Relaxed structures from a DFT study of an O vacancy near the interface of amorphous HfO2 on amorphous SiO2

They can include metastable forms and reference structures, such as a clean host or a free molecule. Learned potentials proposed many of the starting structures, and made any amorphous part.

A periodic cell (Hf40O149Si35, charge -1, net moment 1 μB), relaxed in HSE06:
224
Lattice="11 0 0 0 11 0 0 0 24.3671" pbc="T T T"
O 7.057 3.683 0.042
Si 8.018 2.375 0.176
Hf 8.094 7.356 0.179
Hf 3.379 10.782 0.221
O 1.266 3.253 0.551
O 0.88 8.749 0.625
O 7.063 1.263 0.919
Hf 4.371 7.608 0.899
O 9.338 2.792 1.058
Hf 10.625 4.609 1.138
O 1.696 0.298 1.25
O 6.283 8.011 1.199
O 8.76 5.763 1.425
O 9.062 8.71 1.414
Hf 10.874 10.44 1.418
Hf 7.299 10.086 1.482
O 3.555 9.322 1.847
O 4.03 0.924 1.864
O 9.043 0.136 1.996
Hf 2.275 2.117 2.082
O 0.707 5.835 2.257
O 4.173 3.398 2.529
O 3.466 6.717 2.455
Hf 5.685 1.975 2.708
O 0.171 1.364 2.893
O 7.397 3.056 2.936
O 5.879 10.84 2.935
O 0.247 9.196 3.045
Hf 9.251 1.899 3.098
O 9.842 4.122 3.208
Hf 7.948 5.002 3.191
Hf 1.628 7.615 3.2
O 7.528 9.137 3.285
O 1.516 3.432 3.413
Hf 9.382 8.408 3.501
Hf 3.777 10.468 3.498
O 6.014 5.536 3.578
Hf 4.05 5.116 3.673
O 2.561 1.003 3.91
O 8.155 0.658 4.335
Hf 0.417 4.981 4.319
O 8.344 6.691 4.354
O 10.976 7.081 4.355
O 2.815 8.757 4.415
O 5.341 1.736 4.627
O 2.237 5.966 4.58
Hf 6.737 10.11 4.858
Hf 1.126 1.955 4.988
O 10.009 2.329 5.161
O 4.732 10.189 5.217
O 3.932 3.922 5.337
O 7.646 4.416 5.404
O 9.129 9.223 5.395
O 4.533 6.33 5.542
O 6.202 8.22 5.521
Hf 6.601 6.258 5.638
O 0.3 0.145 5.669
O 1.311 3.866 5.817
O 10.177 5.252 5.986
Hf 9.163 0.341 6.065
Hf 9.795 7.303 6.105
Hf 4.151 8.386 6.109
Hf 4.467 2.224 6.345
Hf 9.073 3.618 6.545
O 2.452 1.647 6.611
Hf 2.764 5.164 6.569
O 8.298 1.819 7.113
O 8.043 6.724 7.064
O 0.434 8.074 7.084
Hf 0.799 10.09 7.232
O 2.763 9.722 7.34
O 3.152 7.034 7.416
O 4.938 0.552 7.511
O 5.907 2.908 7.628
O 9.781 10.393 7.785
O 3.424 3.705 7.944
O 5.074 8.756 7.901
O 0.019 3.044 8.014
O 1.25 5.529 8.016
O 5.799 5.775 8.143
Hf 6.771 1.021 8.246
Hf 1.84 2.254 8.486
O 8.811 4.246 8.468
O 0.907 0.47 8.711
Hf 1.659 7.439 8.738
Hf 7.793 6.027 8.945
Hf 4.021 10.337 8.916
Hf 10.827 4.64 9.219
Hf 5.106 4.035 9.256
O 9.77 6.471 9.337
Hf 4.908 7.375 9.337
O 3.358 1.285 9.486
O 3.182 8.489 9.65
O 0.412 8.949 9.568
O 6.113 10.454 9.576
O 8.441 1.155 9.653
Hf 10.1 10.825 9.74
O 6.941 7.605 9.81
O 3.809 5.793 9.944
O 5.967 2.221 10.086
O 6.891 4.626 10.205
O 1.398 3.561 10.272
O 1.092 6.304 10.481
Hf 7.986 2.925 10.594
O 9.073 9.284 10.659
O 9.853 3.71 10.892
Hf 10.425 7.684 10.898
O 3.981 3.648 11.028
Hf 7.064 9.362 10.969
O 10.826 0.921 11.167
O 5.132 8.345 11.296
O 3.906 10.593 11.255
Hf 4.215 1.675 11.375
Hf 2.596 5.095 11.439
Hf 0.294 2.638 11.878
O 9.007 6.661 11.949
Si 4.191 9.322 12.201
O 7.334 10.885 12.168
O 2.379 1.881 12.339
O 7.854 2.433 12.455
O 0.369 7.928 12.591
O 5.433 1.562 12.912
Si 6.996 1.185 13.047
O 1.034 4.378 12.966
O 3.491 5.924 13.011
O 7.274 8.226 12.994
O 2.932 8.729 13.018
Si 8.416 7.09 13.355
O 5.214 9.751 13.42
Si 1.845 1.443 13.835
O 0.338 1.975 13.783
O 1.903 10.868 14.004
Si 0.068 7.632 14.133
Si 6.174 8.688 14.149
O 7.732 5.899 14.201
O 9.652 4.176 14.28
O 9.47 7.842 14.336
Si 0.249 4.58 14.414
Si 4.333 6.063 14.369
O 5.37 7.328 14.419
Si 2.297 9.377 14.373
O 7.446 0.917 14.581
O 5.082 4.638 14.606
O 0.419 6.161 14.652
O 2.815 2.14 14.901
O 0.995 8.646 14.967
Si 8.422 4.786 15.159
O 7.056 9.396 15.308
O 3.39 9.373 15.559
Si 7.684 10.86 15.75
O 7.235 3.838 15.756
O 0.725 3.914 15.808
O 3.494 6.314 15.752
Si 5.619 3.932 15.965
O 4.961 2.478 16.27
O 9.233 10.92 16.257
Si 3.413 2.023 16.389
O 9.155 5.467 16.424
O 0.327 1.467 16.841
O 3.128 0.555 16.968
Si 3.381 9.979 17.049
O 6.871 0.288 17.07
Si 0.913 2.979 17.103
O 5.082 4.835 17.218
Si 4.229 6.224 17.199
Si 10.035 0.684 17.45
O 2.514 2.963 17.357
O 5.36 7.351 17.451
O 4.807 9.839 17.702
Si 8.978 5.744 17.992
O 2.396 9.118 17.99
O 9.175 1.84 18.222
O 7.673 6.591 18.235
Si 6.195 10.387 18.202
O 3.123 6.519 18.342
O 0.184 3.494 18.461
O 10.248 6.565 18.529
Si 6.474 7.538 18.606
O 7.033 9.055 18.575
O 10.427 10.626 18.614
O 8.747 4.364 18.785
Si 9.717 3.122 19.063
Si 2.636 7.91 19.052
O 5.99 0.289 19.502
O 1.258 7.631 19.772
Si 10.718 7.254 19.905
O 5.931 7.118 20.071
Si 9.932 10.23 20.112
O 3.693 8.398 20.189
O 9.909 8.622 20.22
O 8.45 10.791 20.397
Si 7.048 0.527 20.681
O 9.703 2.87 20.672
O 7.234 2.111 20.799
O 10.528 6.194 21.113
Si 4.754 7.564 21.092
O 10.925 10.902 21.199
Si 8.389 2.866 21.633
O 3.956 6.291 21.683
O 7.852 4.338 21.994
O 6.384 10.96 22.02
O 5.444 8.502 22.233
O 1.035 1.868 22.592
O 5.246 4.252 22.63
Si 0.463 0.335 22.657
Si 10.704 6.587 22.681
O 1.057 7.533 22.665
O 2.642 4.111 22.76
Si 3.914 5.152 22.856
O 8.575 2.055 23.034
Si 6.189 9.722 23.005
O 1.758 10.284 22.964
Si 6.729 4.648 23.135
O 9.457 7.444 23.157
Si 2.03 2.796 23.499
O 6.82 6.171 23.557
Si 1.629 8.698 23.588
O 10.832 5.325 23.685
O 3.229 8.629 23.849
O 7.552 9.333 23.775
O 10.49 0.04 23.876
O 3.176 1.791 24.041
O 3.968 5.931 24.256
O 5.323 10.275 24.268

A periodic cell (Hf80O299Si70, charge +2), relaxed in HSE06:
449
Lattice="11 11 0 -11 11 0 0 0 24.3671" pbc="T T T"
Hf -3.066 18.388 0.036
Hf -2.938 7.379 0.112
O -3.856 14.705 0.134
O 7.087 14.729 0.069
Hf 3.29 10.716 0.238
Si -2.865 13.411 0.22
Si 8 13.379 0.17
Hf -7.662 10.778 0.272
O 1.354 14.047 0.425
O 0.868 8.6 0.498
O 1.223 3.296 0.573
O 1.001 19.828 0.78
Hf -6.628 7.601 0.872
Hf 4.306 7.58 0.922
O 6.989 12.271 0.851
O -3.799 12.272 0.983
O -1.706 2.782 1.114
O 6.19 8.071 1.147
O -1.543 13.842 1.111
O -1.889 19.794 1.122
Hf -0.407 4.593 1.15
O -4.718 8.045 1.21
Hf -0.167 10.203 1.195
Hf 7.294 10.093 1.341
O 1.546 11.307 1.278
Hf 0.016 15.422 1.276
O -2.285 5.824 1.443
O -1.925 8.73 1.399
O -9.3 11.376 1.396
Hf -3.645 10.119 1.497
Hf -0.171 21.528 1.531
O -2.527 17.213 1.743
O -7.437 9.346 1.882
O 3.455 9.279 1.921
O -6.908 11.946 1.875
O 3.942 11.864 1.888
O -1.764 11.169 2.03
O 8.921 11.185 1.984
Hf -8.597 13.225 2.035
Hf 2.225 13.134 2.149
O 0.593 5.854 2.335
O 0.225 17.28 2.308
O 3.37 17.757 2.404
O 3.426 6.689 2.521
O 4.119 14.323 2.502
O -6.813 14.414 2.533
Hf 5.622 12.9 2.657
Hf -5.27 12.973 2.718
O 1.559 15.11 2.713
O 5.929 10.698 2.849
Hf -1.541 18.756 2.85
O -5.08 10.84 2.941
O 0.223 9.044 2.965
O -3.526 14 3.017
O 7.295 13.987 2.971
O 0.038 20.127 3.007
O -0.019 1.151 3.116
Hf -3.168 4.956 3.083
O 7.741 8.913 3.084
O 0.345 12.85 3.133
O -1.277 4.089 3.246
Hf -1.701 12.905 3.15
Hf 9.132 12.852 3.154
O -1.16 15.183 3.232
Hf 1.625 18.783 3.164
O 1.355 3.377 3.345
Hf 1.638 7.583 3.294
O -3.395 9.165 3.301
Hf -3.107 15.986 3.322
O -5.104 5.485 3.525
Hf -1.641 8.25 3.454
Hf -7.232 10.537 3.499
Hf 3.785 10.465 3.548
Hf 3.891 16.08 3.564
Hf 4.016 5.108 3.723
O -5.019 16.461 3.746
O -8.421 12.102 3.908
O 2.531 12.032 3.985
O -2.735 6.609 4.229
Hf 0.301 4.929 4.343
Hf 0.331 16.168 4.298
O -8.255 8.877 4.424
O -2.763 11.569 4.38
O -2.538 17.671 4.39
O -0.117 7.049 4.489
O 2.777 8.771 4.501
O 8.037 11.526 4.454
O 5.173 12.636 4.547
O 2.169 17.072 4.532
O -0.06 18.273 4.492
O 2.141 5.928 4.602
Hf 6.919 9.752 4.6
O -5.649 12.726 4.618
Hf -4.301 10.103 4.849
Hf 1.068 1.907 4.966
O 4.91 10.028 5.12
Hf 1.068 12.844 5.138
O -1.104 2.27 5.239
O -6.296 10.223 5.218
O 3.83 3.866 5.323
O -1.03 13.251 5.252
O 3.88 14.924 5.276
O -3.486 4.375 5.449
O -4.883 8.199 5.396
O -1.736 8.988 5.368
Hf -4.484 6.235 5.549
O 6.192 7.998 5.479
O 1.289 14.844 5.508
O -3.304 15.414 5.473
O 4.459 17.32 5.535
O 4.415 6.254 5.594
O 8.726 9.287 5.667
O 1.228 3.82 5.786
O -10.731 11.107 5.803
O 0.276 11.095 5.816
Hf -4.521 17.078 5.878
O -0.945 5.19 6.043
O -0.803 16.354 6.038
Hf -6.901 8.402 6.098
Hf 4.157 8.359 6.113
Hf 9.263 11.291 6.057
Hf -1.318 18.397 6.107
Hf -1.829 11.354 6.159
Hf -1.165 7.231 6.3
Hf -6.609 13.176 6.328
Hf 4.463 13.241 6.314
Hf 2.738 16.189 6.518
Hf -2.098 3.547 6.589
Hf 2.705 5.141 6.575
O -8.624 12.631 6.627
Hf -1.825 14.63 6.618
O -3.715 10.671 6.704
O 2.49 12.684 6.673
O -3.026 6.745 7.003
O 8.08 12.628 7.053
O -2.959 17.716 7.111
O 0.303 19.078 7.133
O 0.489 7.991 7.161
O -2.649 12.87 7.199
O 2.806 9.791 7.297
O -8.309 9.734 7.375
Hf 0.811 10.013 7.395
O 5.083 11.551 7.431
O 3.08 18.051 7.36
Hf 0.746 21.06 7.449
O 3.165 7.014 7.465
O -6.141 11.565 7.536
O -5.141 13.898 7.559
O 5.827 14.006 7.671
O -1.218 10.329 7.838
O 3.389 3.691 7.933
O -5.976 8.761 7.869
O 5.111 8.767 7.883
O 9.659 10.472 7.855
O 0.065 14.096 7.923
O 3.371 14.778 7.932
O -0.074 3.019 8.03
O 1.223 5.479 8.005
O 1.234 16.518 7.971
O -5.178 16.765 8.042
O -5.25 5.819 8.161
Hf -4.276 12.007 8.242
Hf 1.787 2.265 8.501
O -2.306 4.21 8.511
Hf 6.65 12.262 8.505
O -2.17 15.257 8.516
Hf 1.858 13.274 8.561
Hf 1.641 18.408 8.738
Hf 1.704 7.351 8.826
O -10.201 11.526 8.834
O 0.9 11.497 8.772
Hf -3.265 6.071 8.921
Hf -7.011 10.346 8.947
Hf 4.062 10.354 8.876
Hf -3.182 17.054 9.009
Hf -0.225 4.618 9.211
O -1.234 6.51 9.151
Hf -5.91 15.002 9.207
Hf -0.158 15.665 9.239
Hf -6.11 7.412 9.346
Hf 4.886 7.384 9.329
Hf 5.02 15.138 9.294
O -1.212 17.502 9.318
O 3.455 12.325 9.447
O 0.456 8.922 9.547
O -7.704 12.28 9.491
O 0.418 19.975 9.514
O -7.848 8.483 9.639
O 3.2 8.543 9.614
O -4.936 10.467 9.589
O 6.122 10.525 9.592
O -2.584 12.145 9.667
O 8.425 12.365 9.712
O 6.916 7.635 9.791
O -4.064 7.672 9.755
Hf -0.952 10.864 9.797
Hf 9.97 10.981 9.825
O 3.73 5.836 9.913
O -5.042 13.229 10.009
O 3.771 16.83 9.954
O 5.964 13.335 10.135
O -4.157 15.648 10.177
O 1.354 3.538 10.271
O -4.184 4.751 10.259
O 1.368 14.545 10.271
O 1.03 6.238 10.476
O 1.062 17.287 10.465
O 9.043 9.334 10.644
Hf -3.032 13.947 10.574
Hf -3.034 3.118 10.717
O -1.926 9.287 10.665
O -1.147 3.796 10.944
Hf -0.61 7.666 10.855
O -1.167 14.73 10.889
Hf -0.583 18.749 10.88
Hf -3.953 9.377 10.991
Hf 7.035 9.373 11.02
O -7.029 14.655 10.971
O 3.929 14.673 11.058
O 3.892 10.615 11.24
O -0.201 11.939 11.209
O -0.269 0.937 11.308
O -5.887 8.359 11.275
O 5.103 8.36 11.265
O -7.134 10.592 11.257
Hf -6.843 12.676 11.376
Hf 4.156 12.688 11.439
Hf 2.578 5.07 11.456
Hf 2.571 16.126 11.507
O -2.072 6.626 11.798
Hf 0.28 2.665 11.946
Hf 0.247 13.663 11.924
O -2.022 17.713 11.889
O -3.639 10.913 12.148
O 7.356 10.955 12.118
Si -6.822 9.324 12.208
Si 4.164 9.335 12.188
O -8.639 12.927 12.355
O 2.334 12.881 12.353
O -3.169 13.464 12.426
O 0.341 7.797 12.544
O 7.819 13.512 12.532
O 0.381 18.943 12.553
O -3.742 8.193 12.929
O -5.578 12.566 12.853
O 5.428 12.561 12.911
O 1.026 4.381 13.014
O 3.5 5.911 12.983
O 7.261 8.246 12.972
O -8.056 8.717 13.042
O 2.9 8.742 12.987
Si -4.014 12.207 13.026
O 1.05 15.398 12.964
O 3.481 16.944 13.047
Si 7.002 12.208 13.067
Si -2.632 7.005 13.244
Si -2.582 18.113 13.326
O -5.76 9.748 13.388
O 5.221 9.755 13.38
O 0.358 1.983 13.836
O 0.301 12.994 13.806
Si 1.8 12.438 13.862
Si -9.132 12.457 13.871
O -3.318 5.786 14.039
O -9.026 10.883 13.978
O 1.851 10.863 13.977
Si 0.04 7.56 14.105
Si -4.807 8.672 14.121
Si 6.162 8.691 14.149
Si 0.079 18.671 14.107
O -1.57 7.719 14.236
O -3.243 16.929 14.188
Si 2.244 9.371 14.349
O -1.323 15.223 14.251
O -1.52 18.877 14.281
O -1.348 4.174 14.357
Si 4.337 6.052 14.353
O -5.606 7.317 14.403
O 5.356 7.333 14.393
Si -8.682 9.39 14.394
Si 0.267 15.623 14.426
Si 4.34 17.066 14.409
Si 0.253 4.556 14.492
O -3.599 11.944 14.559
O 7.483 11.877 14.57
O -5.889 15.641 14.574
O 5.038 15.616 14.629
O 0.449 17.205 14.627
O 0.434 6.138 14.722
O 0.92 8.647 14.892
O -8.144 13.138 14.921
O 2.787 13.126 14.908
O 0.979 19.7 14.943
Si -2.648 4.785 15.138
O -3.903 9.389 15.244
Si -2.548 15.821 15.156
O 7.061 9.379 15.298
O 3.335 9.353 15.531
O -7.609 9.356 15.593
O 3.48 6.289 15.72
Si -3.349 10.871 15.715
O 7.195 14.801 15.731
O -3.731 14.868 15.738
Si 7.727 10.83 15.753
O 0.744 14.948 15.806
O 3.545 17.353 15.805
O 0.721 3.859 15.869
Si -5.348 14.948 15.943
Si 5.582 14.887 15.982
O -1.809 10.964 16.218
O -5.983 13.49 16.247
O 9.275 10.86 16.265
O 4.926 13.429 16.273
O -2.069 5.625 16.388
Si -7.517 13.014 16.403
Si 3.373 12.992 16.407
O -1.794 16.473 16.426
O 0.281 12.499 16.814
O 0.387 1.371 16.898
Si 3.351 9.954 17.03
O -4.22 11.248 17.009
O -7.732 11.539 16.985
O 3.041 11.522 16.957
Si 0.956 2.899 17.148
Si -7.594 9.953 17.092
O 6.914 11.274 17.06
Si 0.887 13.997 17.103
Si 4.194 6.199 17.18
O -5.904 15.845 17.188
O 5.053 15.773 17.247
Si 4.312 17.225 17.238
O 2.561 2.922 17.375
O -5.441 7.238 17.426
Si -0.995 11.693 17.422
O 2.485 13.946 17.37
O 5.272 7.368 17.467
Si 10.079 11.586 17.491
O 4.805 9.877 17.625
O -6.19 9.693 17.777
Si -2.032 5.707 17.992
O 2.403 9.057 17.975
O -8.628 9.155 18.038
Si -2.06 16.73 17.995
O -3.386 17.575 18.117
Si -4.8 10.334 18.184
Si 6.19 10.383 18.17
O 3.063 6.438 18.31
O 9.223 12.736 18.267
O -1.847 12.815 18.25
O 0.136 14.518 18.444
O 3.25 17.609 18.392
O 0.24 3.402 18.511
O -0.675 6.433 18.466
O -3.889 9.046 18.536
O -0.608 10.574 18.527
O -2.223 4.25 18.638
O -3.219 6.557 18.592
Si 6.439 7.518 18.575
O 6.995 9.036 18.565
O -0.83 17.527 18.639
Si -4.452 7.531 18.669
O 10.413 10.509 18.665
O -2.325 15.339 18.763
Si 2.609 7.836 19.025
Si -1.25 3.054 19.053
Si -1.321 14.124 19.057
Si 2.636 18.947 19.099
O -4.974 11.263 19.471
O 5.994 11.297 19.462
Si -0.299 7.174 19.846
O 1.237 7.584 19.771
O 1.252 18.569 19.759
Si -1.078 10.148 20.019
Si -0.271 18.184 19.993
O 5.95 7.066 20.054
O -5.128 7.233 20.105
O -1.132 8.541 20.11
O 3.676 8.294 20.164
Si 9.91 10.156 20.175
O -7.392 8.453 20.309
O -2.524 10.747 20.402
O 8.419 10.718 20.445
O -1.073 19.551 20.362
O -1.287 2.881 20.674
Si -3.928 11.483 20.66
Si 7.032 11.513 20.658
O -1.308 13.903 20.675
O -3.744 13.062 20.838
O 7.258 13.091 20.791
O -0.538 6.147 21.086
Si 4.757 7.492 21.06
Si -6.297 7.6 21.146
O -0.02 10.78 21.075
O -0.338 17.093 21.201
O -0.119 21.872 21.27
Si -2.601 2.859 21.621
Si -2.605 13.854 21.648
O 4.021 6.209 21.71
O 3.946 17.283 21.711
O -3.139 4.332 21.99
O -4.621 10.92 21.99
O 6.287 10.992 21.979
O -3.211 15.3 22.024
O 5.391 8.488 22.185
O -5.591 8.481 22.34
Si 0.483 11.232 22.525
O 1.074 12.752 22.468
O 1.014 1.859 22.625
Si -0.319 6.537 22.642
O 1.095 7.397 22.584
O 5.266 15.234 22.636
Si -10.573 11.333 22.709
O 2.695 15.021 22.731
O 2.595 4.108 22.765
O -5.806 15.123 22.777
Si -0.236 17.466 22.778
O 0.995 18.563 22.799
Si 3.899 5.103 22.899
Si 6.069 9.745 22.934
O 1.758 10.179 22.91
Si 3.923 16.116 22.851
Si -4.847 9.748 23.03
O 8.583 13.069 23.044
Si -4.258 4.645 23.122
O -9.262 10.302 23.051
O -2.355 13.087 23.074
O -1.511 7.466 23.157
Si -4.312 15.574 23.184
O -1.606 18.16 23.175
Si 2.116 13.637 23.365
Si 1.977 2.815 23.517
O -4.18 6.178 23.535
Si 1.655 8.583 23.477
O -4.309 17.115 23.562
O -0.243 5.3 23.698
O 7.462 9.334 23.665
O -0.53 10.927 23.724
Si 1.62 19.72 23.679
O 3.232 8.57 23.848
O -3.468 9.374 23.811
O -7.767 8.639 23.874
O 3.246 12.595 23.853
O 0.012 16.282 23.866
O 10.49 11.068 23.964
O 5.24 10.278 24.233
O -7.886 12.853 24.172
O 3.902 5.892 24.303
O -5.705 10.355 24.276
O 3.972 16.895 24.267
